Relaxed surfaces of Sr5Au2O7 (C2/m)

Miller indices refer to the conventional cell with roughly a = 30.7 Å, b = 3.5 Å, c = 8.6 Å, beta = 98.1°. A slab's termination, or an adsorbate's site, needn't be the most stable one. Unless it was free, the lattice is the bulk crystal's, which may come from another functional.

A (11-2) slab (16 Au, 56 O and 40 Sr atoms), relaxed in r2SCAN:
112
Lattice="11.138 0 0 -2.79 15.1477 0 0 0 26.0728" pbc="T T F"
O 9.956 4.358 7.888
O 1.589 10.771 7.906
Au 0.561 4.387 8.881
Au 6.02 4.401 8.905
Sr 9.073 6.244 8.94
Sr 0.678 8.885 8.936
Au 8.812 10.75 8.883
Au 3.334 10.758 8.895
Sr 9.153 2.481 9.04
O 0.591 6.428 9.042
O 6.058 6.436 9.04
O 8.853 8.714 9.011
Sr 0.784 12.659 9.041
O 0.644 2.353 9.095
O 6.171 2.369 9.085
Sr 3.529 6.356 9.055
O 3.372 8.719 9.064
Sr 6.342 8.809 9.062
Sr 6.457 12.731 9.149
O -2.173 12.784 9.08
O 3.411 12.789 9.095
Sr 0.986 0.01 9.184
Sr 3.665 2.422 9.151
Sr 3.749 15.136 9.181
O 3.527 0.032 9.318
O 6.295 15.114 9.321
O 2.262 4.397 9.91
O 5.045 10.76 9.907
O 7.924 4.404 10.417
O -0.447 10.72 10.425
Sr 6.671 6.228 11.638
Sr 1.17 6.267 11.587
O 3.855 6.513 11.641
O 9.472 6.467 11.619
O 6.66 8.638 11.621
O 1.109 8.677 11.644
Sr 3.974 8.918 11.622
Sr 9.434 8.878 11.604
O 1.121 0.009 11.677
O 3.935 2.389 11.742
O 9.512 2.421 11.721
Sr 1.23 2.596 11.655
Sr 6.714 2.579 11.67
Au 9.474 4.446 11.668
Au 1.106 10.701 11.67
Sr -1.647 12.553 11.67
Sr 4.018 12.56 11.654
O 1.132 12.725 11.709
O 6.727 12.76 11.739
O 3.892 15.136 11.677
Sr 9.635 0.025 11.771
Au 3.848 4.455 11.765
Au 6.647 10.695 11.756
Sr 1.263 15.121 11.769
O -0.097 4.463 12.874
O 2.679 10.713 12.871
O 5.787 4.43 13.202
O 8.563 10.681 13.199
Sr 7.203 0.022 14.304
O 1.739 2.383 14.333
Au 1.819 4.449 14.317
Au 4.618 10.688 14.308
O 4.531 12.755 14.331
Sr -1.169 15.119 14.302
O 4.574 0.007 14.396
O 7.334 2.418 14.364
Sr 4.448 2.584 14.419
Sr 10.113 2.591 14.403
Au 7.36 4.443 14.403
O 7.357 6.466 14.429
O 4.611 8.631 14.432
Sr 1.795 8.915 14.435
Au -1.008 10.698 14.405
Sr 7.236 12.547 14.418
Sr 1.752 12.564 14.403
O -1.046 12.723 14.352
O 7.345 15.135 14.396
Sr 4.492 6.226 14.451
Sr -0.969 6.265 14.469
O 1.806 6.505 14.451
O -1.006 8.677 14.454
Sr 7.296 8.876 14.486
O 8.913 4.423 15.647
O 0.542 10.74 15.656
O 3.421 4.384 16.166
O 6.204 10.747 16.163
O 2.171 0.029 16.751
O 4.938 15.112 16.754
Sr 4.717 0.007 16.892
Sr 2.009 2.413 16.924
Sr 4.801 12.722 16.922
Sr 7.48 15.133 16.889
O 5.055 2.355 16.978
O 10.639 2.36 16.993
Sr 7.682 2.485 17.032
Sr 2.124 6.334 17.011
O 5.094 6.424 17.009
O 2.408 8.708 17.033
O 7.875 8.716 17.031
Sr 4.937 8.788 17.017
Sr -0.687 12.662 17.032
O 2.295 12.775 16.988
O 7.822 12.791 16.978
Sr 7.788 6.259 17.136
O -0.387 6.429 17.062
Sr -0.607 8.899 17.132
Au -0.346 4.394 17.19
Au 5.132 4.385 17.178
Au 2.446 10.743 17.167
Au 7.905 10.756 17.192
O 6.877 4.372 18.167
O -1.49 10.785 18.185
